Relaxed crystal structures

Tl2AgI3 (R-3), relaxed in PBE:
{"group": "R-3", "cell": {"a": 10.778, "c": 20.1}, "sites": [["Tl", "18f", 0.0345, 0.4032, 0.0773], ["Ag", "3a", 0, 0, 0], ["Ag", "6c", 0, 0, 0.1533], ["I", "3b", 0, 0, 0.5], ["I", "6c", 0, 0, 0.2925], ["I", "18f", -0.0013, 0.2412, 0.911]]}

TlAlI4 (I-42m), relaxed in PBE:
{"group": "I-42m", "cell": {"a": 8.029, "c": 9.007}, "sites": [["Tl", "2a", 0, 0, 0], ["Al", "2b", 0, 0, 0.5], ["I", "8i", 0.1833, 0.1833, 0.3327]]}

Li3TlI4 (I-42m), relaxed in PBE:
{"group": "I-42m", "cell": {"a": 6.995, "c": 12.813}, "sites": [["Tl", "2a", 0, 0, 0], ["Li", "2b", 0, 0, 0.5], ["Li", "4d", 0, 0.5, 0.25], ["I", "8i", 0.2128, 0.2128, 0.3563]]}

TlBaI3 (R3c), relaxed in PBE:
{"group": "R3c", "cell": {"a": 8.898, "c": 23.404}, "sites": [["Ba", "6a", 0, 0, 0.003], ["Tl", "6a", 0, 0, 0.3032], ["I", "18b", 0.377, 0.029, 0.239]]}

K4TlI5 (C2/m), relaxed in PBE:
{"group": "C2/m", "cell": {"a": 16.827, "b": 5.072, "c": 12.426, "beta": 119.51}, "sites": [["Tl", "2a", 0, 0, 0], ["K", "4i", 0.2007, 0, 0.8002], ["K", "4i", 0.4007, 0, 0.6015], ["I", "2c", 0, 0, 0.5], ["I", "4i", 0.2, 0, 0.3], ["I", "4i", 0.3999, 0, 0.0996]]}

K4TlI5 (C2221), relaxed in PBE:
{"group": "C222_1", "cell": {"a": 24.842, "b": 8.601, "c": 8.654}, "sites": [["Tl", "4a", 0.4, 0, 0], ["K", "4a", -0.0006, 0, 0], ["K", "4a", 0.2007, 0, 0], ["K", "4a", 0.5996, 0, 0], ["K", "4a", 0.8005, 0, 0], ["I", "4b", 0, 0.3336, 0.25], ["I", "8c", 0.1999, 0.3335, 0.2501], ["I", "8c", 0.3999, 0.3335, 0.2504]]}
